Relaxed structures from a DFT study of the etch step CF4(g) → CF3 (on 1 O) + F (on 1 Ti) (CF4 breaking its C-F bond) on bare anatase TiO2(101)

They can include metastable forms and reference structures, such as a clean host or a free molecule. Learned potentials proposed many of the starting structures, and made any amorphous part.

A slab (CF4O96Ti48), relaxed in r2SCAN+rVV10 with the first 36 atoms held:
149
Lattice="11.3252 0 0 0 10.2475 0 0 0 30" pbc="T T F"
O 3.773 1.525 6
O 7.548 1.525 6
O 11.323 1.525 6
O 1.885 6.649 6
O 5.661 6.649 6
O 9.436 6.649 6
O 1.886 3.627 6.66
O 5.661 3.627 6.66
O 9.436 3.627 6.66
O 3.773 8.751 6.66
O 7.548 8.751 6.66
O 11.323 8.751 6.66
Ti 3.774 3.12 6.878
Ti 7.549 3.12 6.878
Ti 11.324 3.12 6.878
Ti 1.886 8.243 6.878
Ti 5.661 8.243 6.878
Ti 9.436 8.243 6.878
Ti 3.773 0.345 7.408
Ti 7.548 0.345 7.408
Ti 11.323 0.345 7.408
O 3.773 5.083 7.402
O 7.548 5.083 7.402
O 11.323 5.083 7.402
Ti 1.885 5.469 7.408
Ti 5.66 5.469 7.408
Ti 9.435 5.469 7.408
O 1.886 10.207 7.402
O 5.661 10.207 7.402
O 9.436 10.207 7.402
O 3.773 2.171 8.378
O 7.549 2.171 8.378
O 11.324 2.171 8.378
O 1.886 7.295 8.378
O 5.661 7.295 8.378
O 9.436 7.295 8.378
O 1.886 5.038 9.452
O 5.661 5.039 9.451
O 9.436 5.039 9.451
O 3.773 10.164 9.451
O 7.548 10.163 9.451
O 11.324 10.164 9.451
Ti 3.773 1.669 10.322
Ti 7.548 1.669 10.322
Ti 11.324 1.668 10.322
Ti 1.887 6.79 10.322
Ti 5.661 6.792 10.322
Ti 9.437 6.792 10.322
O 1.886 2.069 10.371
O 5.661 2.069 10.371
O 9.436 2.069 10.371
O 3.773 7.192 10.371
O 7.549 7.192 10.37
O 11.324 7.192 10.371
O 3.773 3.564 10.944
O 7.548 3.564 10.944
O 11.324 3.564 10.944
O 1.886 8.687 10.942
O 5.661 8.688 10.942
O 9.436 8.688 10.942
Ti 1.885 3.949 10.995
Ti 5.661 3.951 10.991
Ti 9.436 3.95 10.991
Ti 3.772 9.074 10.99
Ti 7.548 9.073 10.989
Ti 11.323 9.073 10.991
O -0.001 0.607 11.845
O 3.772 0.608 11.845
O 7.549 0.607 11.844
O 1.886 5.729 11.846
O 5.661 5.731 11.844
O 9.436 5.731 11.844
O 1.886 3.522 12.966
O 5.659 3.526 12.96
O 9.438 3.525 12.96
O -0.001 8.649 12.958
O 3.773 8.649 12.958
O 7.549 8.648 12.958
Ti 3.772 0.184 13.813
Ti 7.547 0.185 13.811
Ti 11.324 0.184 13.812
Ti 1.887 5.302 13.815
Ti 5.663 5.308 13.814
Ti 9.437 5.307 13.815
O 1.886 0.57 13.864
O 5.66 0.571 13.86
O 9.437 0.571 13.861
O -0.001 5.692 13.861
O 3.773 5.693 13.86
O 7.549 5.693 13.861
O 3.774 2.063 14.444
O 7.548 2.066 14.429
O 11.324 2.063 14.442
O 1.886 7.187 14.434
O 5.661 7.188 14.434
O 9.436 7.188 14.435
Ti 1.885 2.463 14.498
Ti 5.66 2.466 14.484
Ti 9.435 2.465 14.483
Ti -0.001 7.587 14.481
Ti 3.772 7.586 14.48
Ti 7.548 7.591 14.482
O 3.774 9.34 15.349
O 7.549 9.342 15.349
O 11.323 9.34 15.349
O 1.886 4.218 15.357
O 5.66 4.22 15.352
O 9.437 4.22 15.353
O 1.883 1.964 16.446
O 5.675 1.971 16.428
O 9.425 1.969 16.428
O -0.001 7.089 16.428
O 3.773 7.089 16.428
O 7.548 7.088 16.43
Ti 1.887 3.792 17.4
Ti 5.66 3.796 17.397
Ti 9.438 3.796 17.396
O -0.001 4.185 17.394
O 3.774 4.186 17.393
O 7.548 4.185 17.394
Ti 3.774 8.923 17.386
Ti 7.548 8.914 17.395
Ti 11.323 8.922 17.387
O 1.885 9.313 17.388
O 5.664 9.305 17.385
O 9.434 9.305 17.384
Ti 5.665 1.018 17.924
Ti 9.432 1.017 17.925
Ti 0 6.145 17.93
Ti 3.773 6.146 17.931
Ti 7.548 6.14 17.93
Ti 1.884 1.013 17.954
O 3.783 0.518 18.129
O 11.314 0.518 18.134
O 7.549 0.508 18.159
O 1.886 5.639 18.157
O 5.66 5.638 18.156
O 9.437 5.638 18.155
O 1.89 2.626 18.816
O 5.657 2.616 18.804
O 9.438 2.616 18.803
O 0 7.747 18.801
O 3.772 7.749 18.801
O 7.549 7.74 18.805
F 1.888 0.079 20.272
F 3.448 1.31 21.149
C 2.289 0.738 21.386
F 1.382 1.638 21.693
F 2.404 10.104 22.357

A slab (CF4O96Ti48), relaxed in r2SCAN+rVV10 with the first 36 atoms held:
149
Lattice="11.3252 0 0 0 10.2475 0 0 0 30" pbc="T T F"
O 3.773 1.525 6
O 7.548 1.525 6
O 11.323 1.525 6
O 1.885 6.649 6
O 5.661 6.649 6
O 9.436 6.649 6
O 1.886 3.627 6.66
O 5.661 3.627 6.66
O 9.436 3.627 6.66
O 3.773 8.751 6.66
O 7.548 8.751 6.66
O 11.323 8.751 6.66
Ti 3.774 3.12 6.878
Ti 7.549 3.12 6.878
Ti 11.324 3.12 6.878
Ti 1.886 8.243 6.878
Ti 5.661 8.243 6.878
Ti 9.436 8.243 6.878
Ti 3.773 0.345 7.408
Ti 7.548 0.345 7.408
Ti 11.323 0.345 7.408
O 3.773 5.083 7.402
O 7.548 5.083 7.402
O 11.323 5.083 7.402
Ti 1.885 5.469 7.408
Ti 5.66 5.469 7.408
Ti 9.435 5.469 7.408
O 1.886 10.207 7.402
O 5.661 10.207 7.402
O 9.436 10.207 7.402
O 3.773 2.171 8.378
O 7.549 2.171 8.378
O 11.324 2.171 8.378
O 1.886 7.295 8.378
O 5.661 7.295 8.378
O 9.436 7.295 8.378
O 1.886 5.038 9.453
O 5.661 5.039 9.451
O 9.436 5.039 9.451
O 3.773 10.163 9.451
O 7.548 10.163 9.45
O 11.324 10.164 9.451
Ti 3.773 1.668 10.322
Ti 7.549 1.669 10.322
Ti 11.324 1.669 10.322
Ti 1.886 6.789 10.322
Ti 5.661 6.792 10.322
Ti 9.436 6.792 10.322
O 1.886 2.068 10.371
O 5.661 2.069 10.371
O 9.436 2.069 10.371
O 3.773 7.191 10.371
O 7.549 7.192 10.37
O 11.324 7.191 10.371
O 3.773 3.564 10.945
O 7.549 3.564 10.945
O 11.324 3.564 10.944
O 1.886 8.687 10.942
O 5.661 8.688 10.942
O 9.436 8.688 10.942
Ti 1.886 3.949 10.995
Ti 5.661 3.95 10.991
Ti 9.436 3.95 10.99
Ti -0.001 9.073 10.99
Ti 3.773 9.073 10.99
Ti 7.549 9.073 10.989
O -0.001 0.607 11.845
O 3.773 0.607 11.845
O 7.549 0.606 11.844
O 1.886 5.729 11.846
O 5.661 5.731 11.845
O 9.436 5.731 11.844
O 1.886 3.521 12.966
O 5.659 3.525 12.96
O 9.439 3.525 12.96
O -0.001 8.648 12.958
O 3.773 8.648 12.958
O 7.548 8.648 12.958
Ti -0.001 0.185 13.812
Ti 3.773 0.184 13.812
Ti 7.549 0.183 13.812
Ti 1.886 5.302 13.816
Ti 5.661 5.307 13.814
Ti 9.436 5.307 13.814
O 1.886 0.57 13.864
O 5.661 0.57 13.86
O 9.437 0.57 13.86
O -0.001 5.692 13.86
O 3.773 5.692 13.861
O 7.548 5.693 13.861
O 3.774 2.062 14.442
O 7.548 2.065 14.428
O 11.324 2.062 14.446
O 1.886 7.187 14.435
O 5.661 7.188 14.435
O 9.436 7.188 14.434
Ti 1.887 2.463 14.498
Ti 5.662 2.465 14.483
Ti 9.436 2.465 14.483
Ti 0 7.586 14.479
Ti 3.773 7.587 14.481
Ti 7.548 7.589 14.482
O 3.774 9.34 15.349
O 7.548 9.341 15.35
O 11.323 9.339 15.348
O 1.886 4.218 15.357
O 5.66 4.219 15.353
O 9.437 4.22 15.352
O 1.893 1.964 16.447
O 5.673 1.968 16.428
O 9.419 1.97 16.427
O -0.001 7.089 16.427
O 3.772 7.089 16.429
O 7.549 7.088 16.431
Ti 1.885 3.793 17.402
Ti 5.66 3.795 17.396
Ti 9.438 3.795 17.395
O 3.773 4.185 17.394
O 7.549 4.185 17.394
O 11.324 4.187 17.39
Ti 3.774 8.922 17.387
Ti 7.548 8.914 17.395
Ti 11.324 8.923 17.382
O 1.887 9.313 17.387
O 5.663 9.306 17.384
O 9.432 9.305 17.384
Ti 5.666 1.017 17.926
Ti 9.431 1.017 17.922
Ti -0.001 6.147 17.93
Ti 3.772 6.145 17.931
Ti 7.549 6.14 17.931
Ti 1.889 1.014 17.955
O 3.783 0.517 18.137
O 11.313 0.519 18.121
O 7.548 0.507 18.163
O 1.886 5.639 18.159
O 5.66 5.638 18.155
O 9.437 5.638 18.157
O 1.879 2.626 18.817
O 5.659 2.617 18.803
O 9.443 2.615 18.803
O 3.772 7.747 18.802
O 7.549 7.74 18.806
O 0 7.75 18.799
F 1.853 0.088 20.275
F 0.211 1.273 21.068
C 1.354 0.701 21.375
F 2.221 1.597 21.787
F 1.171 10.029 22.299
